Relaxed crystal structures

ZrTa2NbB4 (Pmm2), relaxed in r2SCAN:
{"group": "Pmm2", "cell": {"a": 3.175, "b": 3.329, "c": 8.938}, "sites": [["Zr", "1a", 0, 0, 0], ["Ta", "1c", 0.5, 0, 0.296], ["Ta", "1d", 0.5, 0.5, 0.7825], ["Nb", "1b", 0, 0.5, 0.501], ["B", "1a", 0, 0, 0.7007], ["B", "1b", 0, 0.5, 0.2128], ["B", "1c", 0.5, 0, 0.5857], ["B", "1d", 0.5, 0.5, 0.1041]]}

ZrNb7 (R-3m), relaxed in r2SCAN:
{"group": "R-3m", "cell": {"a": 4.696, "c": 23.34}, "sites": [["Zr", "3a", 0, 0, 0], ["Nb", "6c", 0, 0, 0.1284], ["Nb", "6c", 0, 0, 0.2511], ["Nb", "6c", 0, 0, 0.3798], ["Nb", "3b", 0, 0, 0.5]]}

ZrNb6 (R-3m), relaxed in r2SCAN:
{"group": "R-3m", "cell": {"a": 4.827, "c": 19.399}, "sites": [["Zr", "3a", 0, 0, 0], ["Nb", "6c", 0, 0, 0.1467], ["Nb", "6c", 0, 0, 0.2833], ["Nb", "6c", 0, 0, 0.4284]]}

ZrNb4 (I4/mmm), relaxed in r2SCAN:
{"group": "I4/mmm", "cell": {"a": 3.349, "c": 16.911}, "sites": [["Zr", "2a", 0, 0, 0], ["Nb", "4e", 0, 0, 0.2007], ["Nb", "4e", 0, 0, 0.3904]]}

ZrNb6 (I4/mmm), relaxed in PBEsol:
{"group": "I4/mmm", "cell": {"a": 3.289, "c": 23.468}, "sites": [["Zr", "2a", 0, 0, 0], ["Nb", "4e", 0, 0, 0.1452], ["Nb", "4e", 0, 0, 0.2852], ["Nb", "4e", 0, 0, 0.4212]]}

ZrNb6 (I4/mmm), relaxed in r2SCAN:
{"group": "I4/mmm", "cell": {"a": 3.321, "c": 23.758}, "sites": [["Zr", "2a", 0, 0, 0], ["Nb", "4e", 0, 0, 0.1456], ["Nb", "4e", 0, 0, 0.2853], ["Nb", "4e", 0, 0, 0.4202]]}

ZrNb3 (P4/nmm), relaxed in r2SCAN:
{"group": "P4/nmm", "origin": 2, "cell": {"a": 3.325, "c": 13.972}, "sites": [["Zr", "2c", 0.25, 0.25, 0.0771], ["Nb", "2c", 0.25, 0.25, 0.7892], ["Nb", "2c", 0.25, 0.25, 0.3226], ["Nb", "2c", 0.25, 0.25, 0.5596]]}

ZrNb3 (P4/nmm), relaxed in PBEsol:
{"group": "P4/nmm", "origin": 2, "cell": {"a": 3.29, "c": 13.778}, "sites": [["Zr", "2c", 0.25, 0.25, 0.0759], ["Nb", "2c", 0.25, 0.25, 0.7917], ["Nb", "2c", 0.25, 0.25, 0.3215], ["Nb", "2c", 0.25, 0.25, 0.5596]]}

Zr2Nb5 (I4/mmm), relaxed in PBEsol:
{"group": "I4/mmm", "cell": {"a": 3.301, "c": 24.148}, "sites": [["Nb", "2a", 0, 0, 0], ["Nb", "4e", 0, 0, 0.1318], ["Zr", "4e", 0, 0, 0.2929], ["Nb", "4e", 0, 0, 0.432]]}
